Relaxed surfaces of Ba2PtSb2 (C2/m)

Miller indices refer to the conventional cell with roughly a = 12.9 Å, b = 4.5 Å, c = 12.6 Å, beta = 109.6°. A slab's termination, or an adsorbate's site, needn't be the most stable one. Unless it was free, the lattice is the bulk crystal's, which may come from another functional.

A (001) slab (4 Ba, 2 Pt and 4 Sb atoms), relaxed in r2SCAN+rVV10:
10
Lattice="4.4953 0 0 -2.2477 6.3415 0 0 0 25.0163" pbc="T T F"
Ba 2.248 5.516 7.992
Sb 0 2.877 8.276
Pt 0 4.603 10.262
Ba 2.248 1.828 10.88
Sb 2.248 5.275 11.494
Sb 0 1.067 13.523
Ba 0 4.513 14.136
Pt 2.248 1.739 14.754
Sb 2.248 3.464 16.74
Ba 0 0.826 17.024
